Relaxed structures: GdSi on ZnS(001)

The contact is strained to fit the semiconductor's face, in one or more orientations, and the learned potential PET-MAD chose the terminations. DFT then relaxed each cell, with the semiconductor's middle held.

A periodic cell with two interfaces (Gd20S42Si14Zn36), relaxed in r2SCAN:
112
Lattice="7.6198 0 0 0 7.6198 0 1.5758 0.743 40.4795" pbc="T T T"
S 3.81 1.905 0.673
S 7.62 1.905 0.673
S 3.81 5.715 0.673
S 7.62 5.715 0.673
Zn 1.905 1.905 2.02
Zn 5.715 1.905 2.02
Zn 1.905 5.715 2.02
Zn 5.715 5.715 2.02
S 1.905 3.81 3.368
S 5.715 3.81 3.368
S 1.905 7.62 3.368
S 5.715 7.62 3.368
Zn 3.81 3.81 4.715
Zn 7.62 3.81 4.715
Zn 3.81 7.62 4.715
Zn 7.62 7.62 4.715
S 3.781 5.71 6.035
S 7.622 5.713 6.038
S 3.817 1.907 6.067
S 7.676 1.91 6.056
Zn 5.69 5.698 7.345
Zn 5.767 2.051 7.368
Zn 1.894 5.67 7.414
Zn 1.924 1.833 7.483
S 5.63 7.688 8.563
S 2.062 3.782 8.746
S 5.917 3.895 8.795
S 1.747 7.504 8.845
Zn 3.786 7.7 9.965
Zn 4 3.901 10.1
Zn 7.978 3.93 10.403
Gd 7.166 6.902 10.612
S 3.466 1.946 11.324
S 7.173 1.803 11.383
S 4.533 5.91 11.427
Zn 2.204 6.27 12.079
Gd 1.428 2.083 13.281
Gd 5.242 2.142 13.354
S 7.088 4.093 13.926
S 3.237 4.049 13.975
Gd 5.146 5.837 14.627
Gd 1.335 5.803 14.919
Si 3.288 0.405 14.977
Si 7.068 0.406 14.958
Si 1.375 0.952 16.378
Si 5.191 0.968 16.37
Gd 3.28 3.091 16.481
Gd 7.096 3.101 16.455
Si 1.376 4.781 17.83
Si 5.187 4.775 17.852
Gd 3.294 6.953 17.903
Gd 7.074 6.964 17.92
Gd 1.377 2.036 19.284
Gd 5.202 2.031 19.288
Si 7.086 4.227 19.324
Si 3.298 4.213 19.35
Si 3.3 0.398 20.78
Si 7.087 0.415 20.823
Gd 1.368 5.878 20.762
Gd 5.194 5.846 20.864
Si 1.423 0.986 22.138
Si 5.155 0.954 22.18
Gd 3.332 3.198 22.355
Gd 7.082 3.144 22.547
Si 1.425 4.948 23.356
Si 5.143 5.014 23.669
Gd 7.158 7.043 23.868
Gd 3.198 7.117 24
S 7.207 2.02 25.12
Gd 1.502 3.855 25.917
S 3.364 1.743 26.058
Gd 5.296 3.635 26.067
S 1.253 6.678 26.113
Zn 7.435 0.619 26.967
S 3.48 4.974 27.828
S 7.231 4.271 27.962
Gd 2.657 7.699 28.202
Zn 7.016 1.903 28.846
Zn 1.632 4.483 29.284
Zn 5.319 4.737 29.346
S 1.663 2.409 30.259
S 5.268 6.76 30.321
S 5.41 2.686 30.404
S 1.517 6.476 30.403
Zn 3.471 6.44 31.744
Zn 7.155 6.556 31.675
Zn 3.481 2.557 31.769
Zn 7.345 2.675 31.764
S 3.478 4.511 33.047
S 7.299 4.616 33.025
S 3.469 0.701 33.121
S 7.292 0.778 33.088
Zn 1.564 0.741 34.449
Zn 5.388 0.746 34.442
Zn 5.395 4.548 34.41
Zn 1.573 4.56 34.416
S 1.576 2.648 35.765
S 5.386 2.648 35.765
S 1.576 6.458 35.765
S 5.386 6.458 35.765
Zn 3.481 2.648 37.112
Zn 7.291 2.648 37.112
Zn 3.481 6.458 37.112
Zn 7.291 6.458 37.112
S 3.481 0.743 38.459
S 7.291 0.743 38.459
S 3.481 4.553 38.459
S 7.291 4.553 38.459
Zn 1.576 0.743 39.806
Zn 5.386 0.743 39.806
Zn 1.576 4.553 39.806
Zn 5.386 4.553 39.806

A periodic cell with two interfaces (Gd32S56Si24Zn48), relaxed in r2SCAN:
160
Lattice="7.6198 0 0 0 11.4297 0 1.903 0.674 38.2077" pbc="T T T"
S 3.81 1.905 0.673
S 7.62 1.905 0.673
S 3.81 5.715 0.673
S 7.62 5.715 0.673
S 3.81 9.525 0.673
S 7.62 9.525 0.673
Zn 1.905 1.905 2.021
Zn 5.715 1.905 2.021
Zn 1.905 5.715 2.021
Zn 5.715 5.715 2.021
Zn 1.905 9.525 2.021
Zn 5.715 9.525 2.021
S 1.905 3.81 3.368
S 5.715 3.81 3.368
S 1.905 7.62 3.368
S 5.715 7.62 3.368
S 1.905 11.43 3.368
S 5.715 11.43 3.368
Zn 3.81 3.81 4.715
Zn 7.62 3.81 4.715
Zn 3.81 7.62 4.715
Zn 7.62 7.62 4.715
Zn 3.81 11.43 4.715
Zn 7.62 11.43 4.715
S 3.809 9.51 5.989
S 7.619 9.51 5.989
S 3.81 1.911 6.055
S 7.619 1.911 6.055
S 3.809 5.73 6.092
S 7.619 5.73 6.092
Zn 1.904 9.461 7.298
Zn 5.714 9.461 7.298
Zn 1.905 1.946 7.428
Zn 5.715 1.946 7.428
Zn 1.904 5.744 7.493
Zn 5.714 5.744 7.493
S 1.904 11.341 8.592
S 5.714 11.341 8.592
S 1.904 3.821 8.793
S 5.714 3.821 8.793
S 1.903 7.725 8.797
S 5.713 7.725 8.797
Zn 3.808 11.282 9.893
Zn 7.618 11.282 9.893
Zn 3.809 3.799 10.19
Zn 7.619 3.799 10.19
Zn 3.807 7.846 10.182
Zn 7.617 7.846 10.182
S 3.81 1.675 11.188
S 7.62 1.675 11.188
S 3.809 5.876 11.341
S 7.619 5.876 11.341
S 3.808 9.753 11.759
S 7.617 9.753 11.759
Gd 1.904 0.572 12.887
Gd 5.714 0.572 12.887
S 1.904 3.358 13.013
S 5.714 3.358 13.013
Gd 1.904 5.944 13.302
Gd 5.713 5.944 13.302
Gd 3.809 8.929 14.391
Gd 7.619 8.929 14.391
Gd 3.809 3.221 14.838
Gd 7.619 3.221 14.838
Si 3.809 0.285 15.402
Si 7.619 0.285 15.402
Si 3.809 6.034 15.582
Si 7.619 6.034 15.582
Si 1.904 7.475 16.156
Si 5.714 7.475 16.156
Si 1.904 1.612 16.337
Si 5.714 1.612 16.337
Gd 1.904 10.217 17.28
Gd 5.714 10.217 17.28
Gd 1.904 4.561 17.456
Gd 5.714 4.561 17.456
Gd 3.809 7.393 18.459
Gd 7.619 7.393 18.459
Gd 3.809 1.659 18.55
Gd 7.619 1.659 18.55
Si 3.809 10.301 19.583
Si 7.619 10.301 19.583
Si 3.809 4.606 19.694
Si 7.619 4.606 19.694
Si 1.904 8.851 20.201
Si 5.714 8.851 20.201
Si 1.904 3.151 20.289
Si 5.714 3.151 20.289
Gd 1.904 6.064 21.445
Gd 5.714 6.064 21.445
Gd 1.904 11.79 21.357
Gd 5.714 11.79 21.357
Gd 3.809 8.908 22.471
Gd 7.619 8.908 22.471
Gd 3.809 3.241 22.59
Gd 7.619 3.241 22.59
Si 3.809 11.731 23.584
Si 7.619 11.731 23.584
Si 3.809 5.951 23.795
Si 7.619 5.951 23.795
Si 1.904 1.745 24.261
Si 5.714 1.745 24.261
Si 1.904 7.472 24.265
Si 5.714 7.472 24.265
Gd 1.904 10.24 25.21
Gd 5.714 10.24 25.21
Gd 1.904 4.543 25.632
Gd 5.714 4.543 25.632
Gd 3.809 1.474 26.409
Gd 7.619 1.474 26.409
Gd 3.809 7.541 26.439
Gd 7.619 7.541 26.439
S 3.809 10.238 27.278
S 7.619 10.238 27.278
S 1.904 2.738 28.048
S 5.714 2.738 28.048
S 1.904 6.261 28.049
S 5.714 6.261 28.049
Zn 3.809 2.653 29.429
Zn 7.619 2.653 29.429
Zn 3.809 6.315 29.43
Zn 7.619 6.315 29.43
Zn 3.809 10.194 29.501
Zn 7.619 10.194 29.501
S 3.808 0.678 30.77
S 7.618 0.678 30.77
S 3.809 4.486 30.844
S 7.618 4.486 30.844
S 3.809 8.287 30.77
S 7.619 8.287 30.77
Zn 1.904 0.672 32.154
Zn 5.714 0.672 32.154
Zn 1.904 4.484 32.164
Zn 5.714 4.484 32.164
Zn 1.904 8.295 32.155
Zn 5.714 8.295 32.155
S 1.903 2.579 33.493
S 5.713 2.579 33.493
S 1.903 6.389 33.493
S 5.713 6.389 33.493
S 1.903 10.199 33.493
S 5.713 10.199 33.493
Zn 3.808 2.579 34.84
Zn 7.618 2.579 34.84
Zn 3.808 6.389 34.84
Zn 7.618 6.389 34.84
Zn 3.808 10.199 34.84
Zn 7.618 10.199 34.84
S 3.808 0.674 36.187
S 7.618 0.674 36.187
S 3.808 4.484 36.187
S 7.618 4.484 36.187
S 3.808 8.294 36.187
S 7.618 8.294 36.187
Zn 1.903 0.674 37.534
Zn 5.713 0.674 37.534
Zn 1.903 4.484 37.534
Zn 5.713 4.484 37.534
Zn 1.903 8.294 37.534
Zn 5.713 8.294 37.534

A periodic cell with two interfaces (Gd31S57Si24Zn47), relaxed in r2SCAN:
159
Lattice="3.8099 3.8099 0 -11.4297 11.4297 0 -1.9238 -0.755 37.9938" pbc="T T T"
S 0 1.905 0.673
S -3.81 5.715 0.673
S 0 5.715 0.673
S -7.62 9.525 0.673
S -3.81 9.525 0.673
S -7.62 13.335 0.673
Zn -1.905 1.905 2.021
Zn -5.715 5.715 2.021
Zn -1.905 5.715 2.021
Zn -9.525 9.525 2.021
Zn -5.715 9.525 2.021
Zn -9.525 13.335 2.021
S -1.905 3.81 3.368
S 1.905 3.81 3.368
S -5.715 7.62 3.368
S -1.905 7.62 3.368
S -9.525 11.43 3.368
S -5.715 11.43 3.368
Zn -3.81 3.81 4.715
Zn 0 3.81 4.715
Zn -7.62 7.62 4.715
Zn -3.81 7.62 4.715
Zn -11.43 11.43 4.715
Zn -7.62 11.43 4.715
S -0.012 1.903 6.032
S 0.017 5.733 6.038
S -3.869 5.704 6.055
S -7.6 9.533 6.079
S -3.869 9.531 6.056
S -7.534 13.321 6.07
Zn -1.915 5.747 7.312
Zn -9.504 13.305 7.289
Zn -1.898 1.957 7.416
Zn -5.8 5.691 7.403
Zn -9.441 9.452 7.499
Zn -5.727 9.623 7.492
S 1.865 3.773 8.615
S -1.856 3.913 8.702
S -5.81 7.628 8.679
S -2.046 7.559 8.75
S -9.431 11.468 8.72
S -5.617 11.439 9
Zn -11.422 11.084 9.704
Zn -3.85 3.917 9.946
Zn -3.957 7.362 10.115
Zn -0.01 3.897 10.16
Zn -7.606 11.6 10.267
Gd -7.264 7.512 10.984
S 0.857 5.829 11.056
S -5.001 5.631 11.349
S -7.602 13.614 11.528
S -4.644 8.907 11.826
S -8.063 10.03 11.886
S 0.419 2.428 12.018
S -2.083 5.336 12.333
Gd -1.358 0.519 12.788
Gd -4.105 3.468 13.036
Gd -9.077 12.331 13.613
Gd -3.765 6.905 13.787
Gd -6.297 9.716 13.905
Gd -0.728 3.907 14.118
Si -11.126 10.615 15.021
Si -2.565 2.034 15.129
Si -5.512 4.907 15.144
Si -8.186 7.733 15.056
Si 1.757 3.315 15.598
Si -6.819 12.044 15.575
Si -1.291 6.353 15.749
Si -4.042 9.204 15.732
Gd -0.155 1.534 16.845
Gd -3.095 4.447 16.916
Gd -5.883 7.343 16.948
Gd -8.693 10.172 16.869
Gd 0.293 4.888 17.914
Gd -8.229 13.475 17.909
Gd -2.579 7.815 18.006
Gd -5.396 10.678 17.966
Si -1.654 2.948 19.122
Si -10.189 11.523 19.126
Si -4.517 5.859 19.189
Si -7.345 8.72 19.182
Si 0.793 2.519 19.639
Si -2.08 5.393 19.684
Si -7.767 11.131 19.709
Si -4.944 8.293 19.753
Gd -1.142 0.562 20.857
Gd -4.038 3.459 20.885
Gd -9.721 9.18 20.94
Gd -6.887 6.341 20.965
Gd -0.667 3.912 21.869
Gd -9.247 12.51 21.932
Gd -3.56 6.792 21.974
Gd -6.402 9.675 22.027
Si -2.549 2.033 23.058
Si -5.424 4.91 23.178
Si -8.263 7.802 23.231
Si -11.121 10.651 23.161
Si 1.713 3.475 23.706
Si -1.12 6.284 23.678
Si -4.018 9.154 23.773
Si -6.919 12.081 23.796
Gd -0.156 1.64 24.73
Gd -2.971 4.389 24.746
Gd -8.804 10.267 24.917
Gd -5.842 7.246 25.004
Gd 0.34 4.955 25.97
Gd -2.49 7.627 25.988
Gd -5.384 10.72 25.973
Gd -8.21 13.704 26.111
S -1.544 2.98 26.578
S -7.299 8.852 26.741
S -4.423 5.577 26.771
S -10.158 11.948 26.854
S -4.098 9.019 27.509
S -1.417 5.934 27.914
S -10.251 8.61 27.881
S -1.972 0.037 28.017
Zn -0.105 1.089 28.86
Zn -3.399 5.099 28.884
Zn -8.108 8.799 28.928
Zn 0.166 4.944 29.291
Zn -3.894 8.786 29.655
Zn -7.632 12.568 29.726
S -0.068 2.929 30.492
S -3.669 3.196 30.492
S -3.793 6.777 30.615
S -7.668 7.035 30.583
S -7.742 10.504 30.596
S -11.46 10.777 30.661
Zn -1.884 3.055 31.936
Zn 1.804 3.059 31.908
Zn -5.728 6.864 31.948
Zn -1.788 6.867 31.882
Zn -5.765 10.666 31.94
Zn -9.595 10.673 32
S -1.924 1.15 33.279
S -5.734 4.96 33.279
S -1.924 4.96 33.279
S -9.544 8.77 33.279
S -5.734 8.77 33.279
S -9.544 12.58 33.279
Zn -0.019 1.15 34.626
Zn -3.829 4.96 34.626
Zn -0.019 4.96 34.626
Zn -7.639 8.77 34.626
Zn -3.829 8.77 34.626
Zn -7.639 12.58 34.626
S -3.829 3.055 35.973
S -0.019 3.055 35.973
S -7.639 6.865 35.973
S -3.829 6.865 35.973
S -11.448 10.675 35.973
S -7.639 10.675 35.973
Zn -1.924 3.055 37.32
Zn 1.886 3.055 37.32
Zn -5.734 6.865 37.32
Zn -1.924 6.865 37.32
Zn -9.544 10.675 37.32
Zn -5.734 10.675 37.32
